Relaxed surfaces of Sn5Te6 (C2/m)

Miller indices refer to the conventional cell with roughly a = 7.7 Å, b = 13.3 Å, c = 7.7 Å, beta = 109.5°. A slab's termination, or an adsorbate's site, needn't be the most stable one. Unless it was free, the lattice is the bulk crystal's, which may come from another functional.

A (10-1) slab with H added as an adsorbate (1 H, 15 Sn and 18 Te atoms), relaxed in r2SCAN with the first 22 atoms held:
34
Lattice="8.8167 0 0 0 13.1964 0 0 0 20.5167" pbc="T T F"
Te 2.083 0 5.365
Te 6.501 4.289 5.822
Te 6.501 8.907 5.822
Te 6.608 0 5.868
Te 2.188 4.31 5.876
Te 2.188 8.886 5.876
Sn 0.072 2.131 6.031
Sn 4.323 2.264 6.036
Sn 4.323 10.932 6.036
Sn 0.072 11.065 6.031
Sn 4.497 6.598 6.133
Sn 6.577 0 9.008
Te 0.036 2.119 8.997
Te 4.302 2.119 9.019
Sn 6.577 4.261 9.008
Sn 2.169 4.439 9.008
Te 8.776 6.598 8.963
Sn 2.169 8.758 9.008
Sn 6.577 8.935 9.008
Te 0.036 11.077 8.997
Te 4.302 11.077 9.019
Te 4.379 6.598 9.054
Sn 8.784 6.598 11.865
Te 2.219 0 12.049
Sn 4.444 2.274 11.995
Sn 8.745 2.423 12.017
Sn 8.745 10.773 12.017
Sn 4.444 10.923 11.995
Te 6.505 0 12.11
Te 2.127 4.412 12.119
Te 2.127 8.784 12.119
Te 6.584 4.433 12.152
Te 6.584 8.764 12.152
H 2.218 0 13.715

A (10-1) slab with H added as an adsorbate (1 H, 15 Sn and 18 Te atoms), relaxed in r2SCAN with the first 22 atoms held:
34
Lattice="8.8167 0 0 0 13.1964 0 0 0 20.5167" pbc="T T F"
Te 2.083 0 5.365
Te 6.501 4.289 5.822
Te 6.501 8.907 5.822
Te 6.608 0 5.868
Te 2.188 4.31 5.876
Te 2.188 8.886 5.876
Sn 0.072 2.131 6.031
Sn 4.323 2.264 6.036
Sn 4.323 10.932 6.036
Sn 0.072 11.065 6.031
Sn 4.497 6.598 6.133
Sn 6.577 0 9.008
Te 0.036 2.119 8.997
Te 4.302 2.119 9.019
Sn 6.577 4.261 9.008
Sn 2.169 4.439 9.008
Te 8.776 6.598 8.963
Sn 2.169 8.758 9.008
Sn 6.577 8.935 9.008
Te 0.036 11.077 8.997
Te 4.302 11.077 9.019
Te 4.379 6.598 9.054
H 2.027 0 10.927
Sn 8.797 6.598 11.868
Sn 4.449 2.265 12.001
Sn 8.756 2.427 12.024
Sn 8.756 10.769 12.024
Sn 4.449 10.931 12.001
Te 6.49 0 12.105
Te 2.131 4.416 12.123
Te 2.131 8.78 12.123
Te 6.589 4.414 12.188
Te 6.589 8.782 12.188
Te 2.205 0 12.582

A (10-1) slab (15 Sn and 18 Te atoms), relaxed in r2SCAN with the first 22 atoms held:
33
Lattice="8.8167 0 0 0 13.1964 0 0 0 20.5167" pbc="T T F"
Te 2.083 0 5.365
Te 6.501 4.289 5.822
Te 6.501 8.907 5.822
Te 6.608 0 5.868
Te 2.188 4.31 5.876
Te 2.188 8.886 5.876
Sn 0.072 2.131 6.031
Sn 4.323 2.264 6.036
Sn 4.323 10.932 6.036
Sn 0.072 11.065 6.031
Sn 4.497 6.598 6.133
Sn 6.577 0 9.008
Te 0.036 2.119 8.997
Te 4.302 2.119 9.019
Sn 6.577 4.261 9.008
Sn 2.169 4.439 9.008
Te 8.776 6.598 8.963
Sn 2.169 8.758 9.008
Sn 6.577 8.935 9.008
Te 0.036 11.077 8.997
Te 4.302 11.077 9.019
Te 4.379 6.598 9.054
Sn 8.655 6.598 11.878
Sn 4.255 2.119 12.004
Sn 0.015 2.302 11.996
Sn 0.015 10.895 11.996
Sn 4.255 11.077 12.004
Te 6.557 0 12.1
Te 2.151 4.351 12.12
Te 2.151 8.846 12.12
Te 6.65 4.315 12.183
Te 6.65 8.881 12.183
Te 2.238 0 12.62

A (10-1) slab (15 Sn and 18 Te atoms), relaxed in HSE06+D4 with the first 22 atoms held:
33
Lattice="8.8167 0 0 0 13.1964 0 0 0 20.5167" pbc="T T F"
Te 2.083 0 5.365
Te 6.501 4.289 5.822
Te 6.501 8.907 5.822
Te 6.608 0 5.868
Te 2.188 4.31 5.876
Te 2.188 8.886 5.876
Sn 0.072 2.131 6.031
Sn 4.323 2.264 6.036
Sn 4.323 10.932 6.036
Sn 0.072 11.065 6.031
Sn 4.497 6.598 6.133
Sn 6.577 0 9.008
Te 0.036 2.119 8.997
Te 4.302 2.119 9.019
Sn 6.577 4.261 9.008
Sn 2.169 4.439 9.008
Te 8.776 6.598 8.963
Sn 2.169 8.758 9.008
Sn 6.577 8.935 9.008
Te 0.036 11.077 8.997
Te 4.302 11.077 9.019
Te 4.379 6.598 9.054
Sn 8.815 2.266 11.935
Sn 8.631 6.598 11.857
Sn 8.815 10.93 11.935
Sn 4.235 2.127 11.956
Sn 4.235 11.07 11.956
Te 6.544 0 12.061
Te 2.137 4.298 12.073
Te 6.647 4.284 12.116
Te 2.137 8.898 12.073
Te 6.647 8.912 12.116
Te 2.197 0 12.491

A (10-1) slab with H added as an adsorbate (1 H, 15 Sn and 18 Te atoms), relaxed in HSE06+D4 with the first 22 atoms held:
34
Lattice="8.8167 0 0 0 13.1964 0 0 0 20.5167" pbc="T T F"
Te 2.083 0 5.365
Te 6.501 4.289 5.822
Te 6.501 8.907 5.822
Te 6.608 0 5.868
Te 2.188 4.31 5.876
Te 2.188 8.886 5.876
Sn 0.072 2.131 6.031
Sn 4.323 2.264 6.036
Sn 4.323 10.932 6.036
Sn 0.072 11.065 6.031
Sn 4.497 6.598 6.133
Sn 6.577 0 9.008
Te 0.036 2.119 8.997
Te 4.302 2.119 9.019
Sn 6.577 4.261 9.008
Sn 2.169 4.439 9.008
Te 8.776 6.598 8.963
Sn 2.169 8.758 9.008
Sn 6.577 8.935 9.008
Te 0.036 11.077 8.997
Te 4.302 11.077 9.019
Te 4.379 6.598 9.054
Sn 8.774 6.598 11.822
Te 2.26 0 11.872
Te 6.438 0 12.012
Sn 4.428 2.229 11.957
Sn 8.762 2.53 12.048
Te 2.143 4.488 12.044
Te 2.143 8.709 12.044
Sn 8.762 10.667 12.048
Sn 4.428 10.968 11.957
Te 6.561 4.479 12.08
Te 6.561 8.717 12.08
H 2.207 0 13.535

A (10-1) slab with H added as an adsorbate (1 H, 15 Sn and 18 Te atoms), relaxed in HSE06+D4 with the first 22 atoms held:
34
Lattice="8.8167 0 0 0 13.1964 0 0 0 20.5167" pbc="T T F"
Te 2.083 0 5.365
Te 6.501 4.289 5.822
Te 6.501 8.907 5.822
Te 6.608 0 5.868
Te 2.188 4.31 5.876
Te 2.188 8.886 5.876
Sn 0.072 2.131 6.031
Sn 4.323 2.264 6.036
Sn 4.323 10.932 6.036
Sn 0.072 11.065 6.031
Sn 4.497 6.598 6.133
Sn 6.577 0 9.008
Te 0.036 2.119 8.997
Te 4.302 2.119 9.019
Sn 6.577 4.261 9.008
Sn 2.169 4.439 9.008
Te 8.776 6.598 8.963
Sn 2.169 8.758 9.008
Sn 6.577 8.935 9.008
Te 0.036 11.077 8.997
Te 4.302 11.077 9.019
Te 4.379 6.598 9.054
H 1.915 0 10.826
Sn 8.792 6.598 11.829
Te 6.455 0 12.016
Sn 4.444 2.241 11.956
Sn 8.771 2.532 12.035
Sn 8.771 10.665 12.035
Sn 4.444 10.955 11.956
Te 2.165 4.47 12.053
Te 6.575 4.471 12.112
Te 2.165 8.726 12.053
Te 6.575 8.725 12.112
Te 2.281 0 12.45
